Relaxed structures: RbAgSeTe2

In RbAgSeTe2, a fraction x of the Rb atoms was replaced by Na. Every composition used one cell of 10 atoms with 2 of these sites, and the atoms and the lattice relaxed.

RbAgSeTe2 (C2/c), relaxed in r2SCAN+SOC:
{"group": "C2/c", "cell": {"a": 7.056, "b": 11.134, "c": 8.674, "beta": 102.4}, "sites": [["Ag", "4e", 0, 0.4513, 0.25], ["Rb", "4e", 0, 0.2157, 0.75], ["Se", "4e", 0, 0.1855, 0.25], ["Te", "8f", 0.2415, 0.4532, 0.561]]}

RbNaAg2Se2Te4 (C2), unstable to distortion according to a learned potential, relaxed in PBEsol:
{"group": "C2", "cell": {"a": 6.725, "b": 10.513, "c": 8.693, "beta": 100.99}, "sites": [["Ag", "2a", 0, 0.4525, 0], ["Ag", "2b", 0, 0.5367, 0.5], ["Na", "2b", 0, 0.2136, 0.5], ["Rb", "2a", 0, 0.7867, 0], ["Se", "2a", 0, 0.1914, 0], ["Se", "2b", 0, 0.8065, 0.5], ["Te", "4c", 0.2415, 0.5483, 0.8023], ["Te", "4c", 0.2492, 0.958, 0.6921]]}

RbNaAg2Se2Te4 (C2), unstable to distortion according to a learned potential, relaxed in HSE06:
{"group": "C2", "cell": {"a": 6.853, "b": 11.015, "c": 8.974, "beta": 102.95}, "sites": [["Ag", "2a", 0, 0.4768, 0], ["Ag", "2b", 0, 0.4917, 0.5], ["Na", "2b", 0, 0.1853, 0.5], ["Rb", "2a", 0, 0.8001, 0], ["Se", "2a", 0, 0.1974, 0], ["Se", "2b", 0, 0.8106, 0.5], ["Te", "4c", 0.2419, 0.9569, 0.6806], ["Te", "4c", 0.2431, 0.5621, 0.8138]]}

NaAgSeTe2 (C2/c), unstable to distortion according to a learned potential, relaxed in PBEsol:
{"group": "C2/c", "cell": {"a": 6.529, "b": 10.09, "c": 8.857, "beta": 100.58}, "sites": [["Ag", "4e", 0, 0.4744, 0.25], ["Na", "4e", 0, 0.2085, 0.75], ["Se", "4e", 0, 0.2001, 0.25], ["Te", "8f", 0.2471, 0.0455, 0.4454]]}

NaAgSeTe2 (C2/c), unstable to distortion according to a learned potential, relaxed in HSE06:
{"group": "C2/c", "cell": {"a": 6.753, "b": 10.223, "c": 9.167, "beta": 102.32}, "sites": [["Ag", "4e", 0, 0.4855, 0.25], ["Na", "4e", 0, 0.2001, 0.75], ["Se", "4e", 0, 0.1982, 0.25], ["Te", "8f", 0.2451, 0.0464, 0.4311]]}
